Relaxed structures from a DFT study of the aqueous cleavage of the Si-H bond of SiH(SiH3)2-H (a cluster model of silicon) by F⁻; 1 further explicit water

They can include metastable forms and fragments. Learned potentials proposed many of the starting structures.

The reactants' complex (1 F, 10 H, 1 O and 3 Si atoms, charge -1, singlet), relaxed in B3LYP-D4 in a continuum of water:
15
pbc="F F F"
Si -0.532 -1.276 1.742
Si -1.125 -0.281 -0.289
Si -0.527 1.975 -0.365
H -0.512 -1.021 -1.426
F 1.482 0.169 0.337
O 2.513 -0.743 -1.767
H 0.546 -2.286 1.588
H -0.123 -0.271 2.756
H -1.696 -2.005 2.337
H -2.604 -0.418 -0.498
H -1.697 2.817 -0.773
H 0.535 2.258 -1.365
H -0.11 2.492 0.964
H 1.77 -1.03 -2.318
H 2.081 -0.379 -0.922

The products' complex (1 F, 10 H, 1 O and 3 Si atoms, charge -1, singlet), relaxed in B3LYP-D4 in a continuum of water:
15
pbc="F F F"
Si -1.768 -0.986 0.377
Si 0.082 0.273 1.118
Si 1.183 1.62 -0.474
H 0.781 -1.512 -1.939
F -1.15 1.683 1.186
O 1.284 -1.058 1.179
H -2.372 -0.401 -0.858
H -2.867 -1.003 1.391
H -1.484 -2.419 0.059
H 0.293 0.508 2.575
H 0.29 1.966 -1.62
H 2.412 1.019 -1.075
H 1.612 2.929 0.11
H 0.274 -1.126 -2.355
H 1.43 -1.492 0.326

An intermediate (1 F, 10 H, 1 O and 3 Si atoms, charge -1, singlet), relaxed in B3LYP-D4 in a continuum of water:
15
pbc="F F F"
Si -2.269 -0.313 1.191
Si -0.635 -0.453 -0.483
Si 0.654 1.46 -0.9
H -0.398 -1.721 -1.237
F 0.645 -1.115 0.77
O 3.21 -1.326 0.126
H -2.865 1.057 1.183
H -1.841 -0.583 2.595
H -3.399 -1.25 0.912
H -1.69 0.066 -1.526
H 1.867 1.67 -0.055
H 1.124 1.487 -2.318
H -0.199 2.675 -0.73
H 3.539 -0.415 0.102
H 2.256 -1.238 0.369
